Relaxed structures: amorphous C54Si21H14N11 at 2.709 g/cm³

A learned potential made each cell by melting and quenching, and DFT then relaxed it at 0 K.

A cell of the glass, at a fixed density (C60H16N12Si23), relaxed in r2SCAN+rVV10:
111
Lattice="9.8326 0 0 0 9.8326 0 0 0 9.8326" pbc="T T T"
Si 0.717 2.35 0.14
N 0.604 7.737 0.074
C 7.632 9.691 0.099
C 3.432 2.32 0.157
C 8.077 4.809 0.315
Si 4.705 1.029 0.383
C 8.005 3.418 0.367
Si 1.237 9.341 0.452
C 5.122 6.935 0.703
C 6.121 2.18 0.814
H 4.903 4.159 0.794
C 2.569 5.137 0.835
C 6.334 7.78 0.769
Si 3.593 8.039 0.869
Si 1.734 6.764 1
C 2.309 2.333 1.106
C 8.938 2.636 1.219
H 1.907 4.342 1.18
C 8.775 5.537 1.312
H 8.701 6.615 1.333
C 7.961 0.141 1.43
C 4.801 4.501 1.805
C 4.911 6.015 1.9
C 3.544 5.284 2.022
C 6.849 7.953 2.042
C 8.451 1.407 2.057
C 9.727 3.492 2.122
C 4.426 0.468 2.244
C 6.344 2.603 2.227
C 9.56 4.85 2.246
N 1.05 9.514 2.185
C 7.708 8.978 2.377
C 2.584 2.203 2.543
C 3.812 8.905 2.497
H 5.444 0.411 2.645
C 5.533 3.671 2.752
C 1.736 6.844 2.847
C 7.39 2.09 2.995
Si 0.025 0.715 3.129
C 3.656 1.495 3.093
H 4.515 8.317 3.075
C 5.515 6.336 3.2
Si 2.128 8.564 3.182
C 2.763 5.678 3.256
C 6.451 7.297 3.265
Si 0.985 2.722 3.384
Si 0.936 5.385 3.562
C 7.972 8.89 3.814
C 5.607 4.101 4.044
H 8.201 5.06 4.334
C 7.485 2.346 4.401
C 5.077 5.533 4.37
C 7.127 7.955 4.376
C 9.085 9.582 4.523
C 3.982 1.295 4.616
H 2.94 3.521 4.627
C 3.556 5.916 4.578
H 4.375 0.275 4.708
H 1.283 0.927 4.901
C 0.892 3.973 4.881
N 1.969 8.492 4.94
C 6.47 3.34 5.01
H 4.594 8.416 4.993
C 2.21 3.383 5.436
C 8.378 4.921 5.411
H 3.165 5.267 5.361
Si 3.419 7.672 5.48
Si 8.268 1.073 5.555
Si 2.415 1.466 5.627
Si 0.336 8.356 5.559
C 9.52 4.035 5.71
Si 5.123 2.253 5.834
C 7.047 7.653 5.847
Si 5.941 5.988 5.973
C 7.049 4.365 6.066
Si 8.639 6.667 6.125
C 6.915 0.375 6.599
C 2.854 3.789 6.717
N 9.391 1.525 6.836
C 4.152 3.404 6.904
C 6.762 8.867 6.85
N 2.332 0.761 7.197
N 3.569 7.898 7.242
Si 9.2 3.181 7.3
N 0.364 8.693 7.28
C 5.979 1.299 7.379
C 7.379 3.779 7.476
H 2.293 6.646 7.572
Si 0.648 0.496 7.66
N 1.398 6.145 7.68
Si 5.119 7.167 7.675
N 8.649 6.475 7.866
Si 3.428 9.528 8.005
Si 1.807 4.526 8.062
C 6.345 2.762 8.172
C 4.915 3.516 8.218
C 6.028 8.724 8.249
C 5.181 0.272 8.336
H 5.257 4.559 8.321
Si 0.257 7.279 8.292
Si 7.406 5.466 8.535
N 0.564 3.439 8.587
H 3.727 5.477 8.883
H 7.866 0.581 9.165
N 0.536 0.743 9.344
C 3.828 3.396 9.271
C 3.108 4.695 9.348
C 6.852 2.702 9.633
H 5.128 6.311 9.63
C 6.803 8.617 9.563
N 2.935 9.299 9.668

A cell of the glass, at a fixed density (C60H16N12Si23), relaxed in r2SCAN+rVV10:
111
Lattice="9.8326 0 0 0 9.8326 0 0 0 9.8326" pbc="T T T"
C 2.141 1.475 0.047
C 3.501 8.166 0.075
C 8.794 8.543 0.215
Si 3.66 6.384 0.273
Si 0.009 7.013 0.362
C 7.479 7.814 0.433
C 7.152 3.777 0.638
C 1.609 0.204 0.849
Si 1.05 4.493 0.793
N 5.181 6.266 0.918
C 2.714 2.441 1.073
C 4.088 2.291 1.191
Si 6.496 0.345 1.254
C 3.838 8.929 1.291
Si 9.623 9.799 1.337
N 8.211 0.931 1.404
C 9.702 5.733 1.662
Si 6.215 7.313 1.739
C 2.724 9.582 1.832
Si 7.646 2.457 1.934
C 1.939 3.33 1.923
Si 7.979 5.016 1.957
C 5.135 8.892 2.025
C 4.854 2.416 2.389
H 2.637 3.994 2.416
H 4.32 5.058 2.357
H 2.614 6.585 2.546
C 6.1 1.59 2.605
H 0.575 1.822 2.663
N 6.962 6.138 2.826
C 1.135 2.687 3.023
C 8.572 3.596 2.994
H 8 8.621 3.014
C 0.18 9.262 3.023
C 2.632 9.548 3.233
C 4.313 4.722 3.392
Si 0.428 5.633 3.44
C 5.038 9.436 3.362
C 4.454 3.231 3.457
C 2.24 6.25 3.525
C 0.185 3.669 3.636
C 8.891 8.779 3.617
C 6.078 0.547 3.776
H 1.836 2.303 3.771
C 1.347 9.428 3.807
C 3.817 9.371 4.021
C 3.088 5.172 4.113
Si 5.956 5.466 4.092
H 2.243 7.142 4.156
C 4.252 2.692 4.7
Si 7.987 3.209 4.677
C 8.852 8.421 4.939
C 6.704 0.529 4.99
H 4.601 1.707 4.953
N 5.769 6.896 5.001
H 8.729 1.047 5.059
N 6.679 4.255 5.115
C 9.563 5.986 5.051
C 9.794 3.315 5.166
C 2.685 4.49 5.219
C 1.284 9.262 5.203
C 7.769 1.517 5.312
H 0.356 2.317 5.388
C 3.763 9.332 5.431
Si 7.33 7.629 5.586
C 3.533 3.389 5.661
Si 0.913 4.724 5.809
C 0.107 8.74 5.782
C 2.488 9.423 5.969
C 8.44 6.13 6.053
C 6.466 9.306 6.087
C 4.933 9 6.377
Si 4.903 7.029 6.516
H 2.586 7.062 6.541
Si 7.158 4.913 6.629
H 4.609 2.175 6.976
C 3.934 3.03 6.965
N 3.326 6.561 7.023
Si 7.956 1.793 7.178
C 0.114 8.37 7.22
C 7.049 0.056 7.445
H 1.471 2.541 7.444
N 1.022 5.312 7.421
N 5.966 5.973 7.443
Si 9.562 6.503 7.437
C 2.328 9.507 7.381
N 7.772 3.526 7.586
C 4.731 9.757 7.622
Si 2.652 5.257 8.031
C 1.279 8.876 7.959
C 3.441 0.292 8.084
C 3.844 3.786 8.094
N 9.248 1.211 8.209
C 5.863 0.275 8.255
Si 8.711 9.369 8.293
Si 0.802 2.147 8.693
H 4.251 5.942 8.776
C 8.689 6.041 8.971
C 3.367 1.157 9.106
C 4.823 3.307 9.142
Si 8.455 4.127 9.1
H 4.193 8.3 9.07
Si 5.896 5.765 9.196
H 6.683 1.805 9.371
C 5.885 1.061 9.491
N 0.151 3.501 9.541
C 7.475 6.642 9.514
C 5.896 4.01 9.618
C 4.587 1.844 9.674
Si 1.71 8.473 9.665
N 2.312 5.41 9.814

A cell of the glass, at a fixed density (C61H16N12Si24), relaxed in r2SCAN+rVV10:
113
Lattice="9.9166 0 0 0 9.9166 0 0 0 9.9166" pbc="T T T"
Si 8.198 4.836 0.074
H 2.436 1.335 0.221
Si 1.159 4.324 0.172
N 0.181 0.028 0.488
N 4.575 8.184 0.455
Si 1.063 1.489 0.659
C 7.469 2.195 0.785
H 5.712 4.533 0.756
C 7.147 6.168 0.796
C 7.401 9.047 0.808
C 4.544 2.126 1.208
C 8.041 3.345 1.234
C 6.02 5.437 1.285
Si 1.031 8.608 1.263
C 3.203 4.279 1.567
Si 6.879 0.728 1.781
Si 7.958 7.5 1.88
Si 4.098 9.015 1.937
C 4.957 0.903 2.013
C 3.752 2.951 1.981
C 1.7 4.467 1.981
C 3.85 5.455 2.306
C 5.186 5.916 2.275
C 2.343 9.206 2.254
C 0.937 2.059 2.412
C 9.723 7.683 2.468
C 1.625 5.833 2.608
H 0.045 1.567 2.8
C 1.105 3.461 2.939
C 0.317 6.323 2.938
Si 8.257 3.419 3.018
C 2.901 6.239 2.974
C 3.347 2.231 3.117
C 5.633 7.029 3.065
C 4.225 1.156 3.315
C 1.951 2.331 3.544
H 6.076 4.524 3.517
C 7.033 7.218 3.477
C 4.665 8.004 3.508
C 9.455 5.413 3.627
C 1.856 9.041 3.594
C 9.347 8.617 3.743
C 9.861 3.978 3.778
Si 7.621 1.422 3.979
C 0.53 9.554 4.033
C 6.948 4.21 4.087
C 3.358 7.159 4.099
Si 7.336 8.869 4.327
C 5.176 9.072 4.439
C 4.339 0.364 4.471
Si 7.87 5.821 4.541
C 2.354 8.159 4.511
H 4.39 4.297 4.552
H 9.37 7.887 4.575
C 0.433 0.702 4.837
C 6.686 2.882 4.773
C 1.522 1.822 4.933
H 2.768 4.316 5.199
C 9.034 1.279 5.312
H 0.946 5.439 5.329
H 5.88 6.373 5.27
Si 0.052 2.896 5.35
C 3.777 4.708 5.362
C 3.753 6.265 5.381
C 3.738 0.771 5.701
C 2.707 1.697 5.893
C 1.853 8.204 5.906
C 6.223 2.799 6.021
C 5.109 6.724 5.965
H 0.772 8 5.952
N 8.481 6.215 6.25
Si 5.449 8.552 6.191
C 7.34 8.851 6.224
H 1.924 9.223 6.26
Si 0.096 5.392 6.52
Si 7.869 0.636 6.644
C 4.339 4.304 6.741
N 9.824 3.682 6.846
C 5.771 3.94 6.769
Si 2.608 6.781 6.819
C 6.349 1.68 6.937
C 4.286 0.056 7.016
C 2.692 2.408 7.162
Si 7.894 7.509 7.327
C 5.218 1.01 7.577
C 3.631 3.315 7.608
Si 5.241 5.99 7.648
N 1.178 6.124 7.597
C 6.462 4.509 7.786
H 2.212 9.694 7.754
H 1.915 2.139 7.877
N 3.722 6.821 8.144
C 3.229 9.647 8.138
N 8.502 1.026 8.323
Si 9.229 2.92 8.258
N 6.403 7.352 8.277
C 7.577 3.877 8.539
N 9.116 8.026 8.512
H 3.241 0.57 8.829
Si 6.983 2.087 8.871
Si 0.488 6.898 8.947
C 5.317 1.213 9.018
C 3.839 3.331 9.092
Si 3.309 8.075 9.179
Si 8.786 9.508 9.45
H 3.346 5.352 9.54
H 5.153 0.319 9.618
N 0.439 2.814 9.553
C 4.572 2.329 9.703
N 9.808 5.486 9.772
N 1.703 7.708 9.841
C 3.083 4.348 9.899
Si 6.221 7.8 9.91

A cell of the glass, at a fixed density (C60H15N13Si23), relaxed in r2SCAN+rVV10:
111
Lattice="9.86 0 0 0 9.86 0 0 0 9.86" pbc="T T T"
Si 0.121 1.869 0.036
Si 7.1 0.553 0.109
C 8.509 7.296 0.313
H 1.814 5.084 0.363
C 2.884 5.323 0.434
H 7.602 6.724 0.489
H 6.458 8.026 0.523
C 4.492 0.511 0.572
N 5.678 1.491 0.634
Si 3.898 3.832 0.837
C 8.688 0.938 0.859
C 3.301 7.694 1.021
C 0.676 8.34 1.033
C 9.651 4.543 1.092
C 0.412 3.177 1.305
C 9.381 7.524 1.325
H 9.081 0.05 1.361
C 3.064 6.349 1.554
C 2.833 2.43 1.658
N 5.208 4.438 1.74
C 2.887 8.857 1.655
C 4.072 9.738 1.905
C 1.523 8.94 2.036
Si 8.688 2.331 2.129
C 1.644 3.129 2.083
Si 6.848 3.894 2.133
H 2.212 6.331 2.232
C 9.787 5.318 2.265
C 9.213 6.679 2.54
N 5.98 7.067 2.468
Si 4.658 5.87 2.587
N 6.735 0.063 2.682
Si 5.467 8.757 2.756
Si 7.358 6.04 2.904
Si 3.284 1.16 2.951
C 1.629 3.797 3.298
C 0.99 9.45 3.288
C 0.611 4.8 3.407
N 8.923 1.591 3.62
N 6.719 3.04 3.617
Si 8.188 9.835 3.712
Si 6.179 1.407 3.796
C 9.583 7.345 3.801
H 2.166 7.497 3.773
C 9.605 8.808 3.772
C 1.794 0.534 3.957
N 4.523 1.706 3.957
N 4.168 5.786 4.272
C 4.711 8.621 4.393
C 2.309 3.602 4.533
Si 3.376 7.303 4.534
N 7.166 5.541 4.573
C 0.618 5.322 4.711
H 4.167 9.528 4.658
C 0.089 6.613 4.934
Si 6.803 3.895 5.071
C 7.171 0.609 5.175
Si 3.862 2.705 5.155
C 1.592 1.061 5.286
Si 8.674 1.723 5.331
H 0.5 3.462 5.404
C 1.329 4.207 5.532
C 5.639 8.331 5.562
N 5.216 3.648 5.731
Si 6.835 6.808 5.695
Si 4.468 5.212 5.95
C 2.858 1.373 6.047
C 6.464 9.549 6.047
C 0.447 1.37 6.056
N 8.02 3.194 6.103
C 9.694 7.192 6.264
C 3.254 7.504 6.313
C 8.329 7.389 6.566
C 4.599 8.073 6.702
C 5.788 6.053 6.995
C 2.183 8.081 6.983
C 3.169 0.603 7.104
C 1.579 4.066 7.064
H 4.427 9.08 7.052
C 0.786 7.658 7.182
C 6.569 9.669 7.393
Si 0.989 2.32 7.527
H 0.872 4.727 7.58
H 6.236 5.278 7.626
H 4.034 0.944 7.67
Si 7.819 2.606 7.709
C 2.393 9.328 7.677
Si 3.288 4.421 7.753
C 5.306 7.266 7.771
C 7.888 7.741 7.847
C 6.929 1.079 8.112
C 6.532 8.313 8.193
H 8.846 5.404 8.315
N 9.393 2.852 8.534
C 0.297 7.876 8.495
H 4.684 9.462 8.547
H 2.415 6.423 8.559
C 1.718 9.624 8.822
C 4.044 3.095 8.947
C 3.292 5.867 8.912
C 4.396 6.907 8.91
C 8.821 7.636 8.851
C 1.556 1.222 9.048
Si 5.752 2.474 9.03
N 7.072 3.63 8.951
Si 8.673 4.368 9.331
C 0.98 8.578 9.516
C 6.342 8.781 9.624
C 4.86 9.183 9.572
Si 3.114 1.692 9.844
C 4.205 7.881 9.84

A cell of the glass, at a fixed density (C61H16N12Si24), relaxed in r2SCAN+rVV10:
113
Lattice="9.9166 0 0 0 9.9166 0 0 0 9.9166" pbc="T T T"
C 3.178 6.378 0.003
C 2.086 3.052 0.16
Si 4.63 2.486 0.314
N 5.023 4.157 0.645
C 1.914 4.395 0.791
C 3.007 2.24 1.023
C 7.889 7.072 1.099
Si 7.088 3.046 1.209
Si 7.404 8.948 1.178
Si 0.029 1.631 1.393
N 5.816 1.877 1.384
C 9.35 6.743 1.441
N 5.671 9.054 1.42
C 1.649 9.362 1.363
H 4.773 4.363 1.613
Si 9.113 4.863 1.581
H 5.952 6.209 1.662
C 0.343 9.756 1.66
N 8.388 2.068 2.012
C 6.972 6.203 2.055
H 3.198 8.135 2.052
C 2.639 1.732 2.235
C 7.402 4.649 2.259
Si 5.331 0.603 2.44
C 2.283 8.592 2.429
C 9.53 8.922 2.449
Si 1.221 4.114 2.451
C 1.278 2.243 2.661
C 9.862 7.482 2.729
C 8.183 9.231 2.828
C 1.434 7.429 2.97
C 3.565 0.885 3.139
Si 8.054 1.064 3.411
C 6.833 6.92 3.356
C 2.185 6.515 3.649
C 2.801 9.479 3.616
H 6.949 3.086 3.655
C 7.324 4.111 3.663
C 7.672 8.114 3.751
N 6.389 0.854 3.858
C 8.897 7.215 3.922
C 1.762 5.105 4.018
C 3.523 7.013 3.983
H 8.369 3.994 4.091
C 4.521 6.061 4.166
C 5.934 6.17 4.212
C 3.684 8.443 4.328
Si 0.935 1.756 4.392
C 1.681 0.045 4.533
C 4.125 4.65 4.45
C 2.753 4.176 4.591
H 7.202 8.53 4.632
C 6.449 4.831 4.661
N 9.12 1.469 4.764
C 5.246 3.989 4.867
Si 0.077 4.753 4.862
C 9.128 6.322 4.945
Si 3.677 1.72 4.992
C 2.313 2.925 5.079
Si 5.969 1.086 5.521
C 4.346 8.827 5.451
C 1.306 9.087 5.47
C 5.216 2.754 5.589
H 6.999 4.96 5.608
H 8.295 8.507 5.897
C 4.34 0.283 5.987
H 4.916 8.085 6.002
H 3.812 6.069 6.168
H 1.858 5.861 6.335
C 8.603 6.471 6.281
C 1.249 8.248 6.379
Si 8.69 1.403 6.461
C 8.173 7.721 6.624
N 7.147 0.652 6.706
C 9.49 4.216 6.653
H 5.475 6.283 6.694
C 4.453 6.072 7.029
H 0.554 4.062 7.117
C 8.605 3.09 7.184
C 8.877 5.454 7.249
Si 5.516 3.313 7.415
C 1.71 6.14 7.373
N 9.778 0.597 7.537
C 1.253 7.498 7.494
H 4.14 6.939 7.614
C 4.434 4.763 7.799
Si 4.116 0.548 7.862
C 7.823 8.133 7.914
H 9.193 2.774 8.038
C 7.3 3.436 7.955
Si 1.313 1.466 8.152
Si 2.854 3.471 8.208
Si 6.872 9.659 8.186
C 1.893 5.168 8.323
C 4.486 2.22 8.436
N 2.536 0.253 8.45
Si 9.222 9.238 8.57
N 5.259 9.388 8.579
C 8.866 5.627 8.705
C 0.705 8.075 8.8
Si 7.509 6.801 9.212
H 0.072 3.043 9.399
C 7.613 3.591 9.372
N 5.821 6.752 9.421
Si 4.711 5.438 9.482
Si 2.112 8.969 9.573
C 0.772 2.274 9.736
C 8.591 4.535 9.676
Si 0.314 6.583 9.747
N 7.939 9.859 9.676
C 1.897 5.563 9.78
C 3.35 7.712 9.859
Si 5.048 8.268 9.883
